Relaxed crystal structures

Cs4InSbCl12 (P4/mmm), relaxed in r2SCAN+rVV10:
{"group": "P4/mmm", "cell": {"a": 7.308, "c": 10.176}, "sites": [["Cs", "4i", 0, 0.5, 0.2303], ["In", "1a", 0, 0, 0], ["Sb", "1d", 0.5, 0.5, 0.5], ["Cl", "2g", 0, 0, 0.2507], ["Cl", "2h", 0.5, 0.5, 0.2651], ["Cl", "4j", 0.2445, 0.2445, 0], ["Cl", "4k", 0.2679, 0.2679, 0.5]]}

Cs4NbSbCl12 (P4/mmm), relaxed in r2SCAN+rVV10:
{"group": "P4/mmm", "cell": {"a": 7.336, "c": 10.19}, "sites": [["Cs", "4i", 0, 0.5, 0.2344], ["Sb", "1a", 0, 0, 0], ["Nb", "1d", 0.5, 0.5, 0.5], ["Cl", "2g", 0, 0, 0.26], ["Cl", "2h", 0.5, 0.5, 0.2675], ["Cl", "4j", 0.2538, 0.2538, 0], ["Cl", "4k", 0.2707, 0.2707, 0.5]]}

Rb4NbSbCl12 (P4/mmm), relaxed in r2SCAN+rVV10:
{"group": "P4/mmm", "cell": {"a": 7.169, "c": 9.967}, "sites": [["Rb", "4i", 0, 0.5, 0.2293], ["Sb", "1a", 0, 0, 0], ["Nb", "1d", 0.5, 0.5, 0.5], ["Cl", "2g", 0, 0, 0.2639], ["Cl", "2h", 0.5, 0.5, 0.2624], ["Cl", "4j", 0.2579, 0.2579, 0], ["Cl", "4k", 0.2656, 0.2656, 0.5]]}

Cs4TaSbCl12 (P4/mmm), relaxed in r2SCAN+rVV10:
{"group": "P4/mmm", "cell": {"a": 7.363, "c": 10.177}, "sites": [["Cs", "4i", 0, 0.5, 0.2318], ["Sb", "1a", 0, 0, 0], ["Ta", "1d", 0.5, 0.5, 0.5], ["Cl", "2g", 0, 0, 0.262], ["Cl", "2h", 0.5, 0.5, 0.2684], ["Cl", "4j", 0.2543, 0.2543, 0], ["Cl", "4k", 0.2728, 0.2728, 0.5]]}

Cs4AuSbCl10 (P4/mmm), relaxed in r2SCAN+rVV10:
{"group": "P4/mmm", "cell": {"a": 7.453, "c": 9.55}, "sites": [["Cs", "4i", 0, 0.5, 0.2432], ["Sb", "1a", 0, 0, 0], ["Au", "1d", 0.5, 0.5, 0.5], ["Cl", "2g", 0, 0, 0.2758], ["Cl", "4j", 0.2517, 0.2517, 0], ["Cl", "4k", 0.2802, 0.2802, 0.5]]}

Cs4AuSbCl10 (Cmmm), relaxed in r2SCAN+rVV10:
{"group": "Cmmm", "cell": {"a": 9.957, "b": 10.654, "c": 10.221}, "sites": [["Cs", "8m", 0.25, 0.25, 0.2337], ["Sb", "2a", 0, 0, 0], ["Au", "2c", 0.5, 0, 0.5], ["Cl", "4g", 0.2633, 0, 0], ["Cl", "4i", 0, 0.2472, 0], ["Cl", "4k", 0, 0, 0.2625], ["Cl", "4l", 0, 0.5, 0.274], ["Cl", "4j", 0, 0.2828, 0.5]]}

Cs4AuSbCl10 (I4/mmm), relaxed in r2SCAN+rVV10:
{"group": "I4/mmm", "cell": {"a": 10.068, "c": 10.981}, "sites": [["Cs", "8f", 0.25, 0.25, 0.25], ["Sb", "2a", 0, 0, 0], ["Au", "2b", 0, 0, 0.5], ["Cl", "4e", 0, 0, 0.2369], ["Cl", "8i", 0.2648, 0, 0], ["Cl", "8j", 0.2697, 0.5, 0]]}
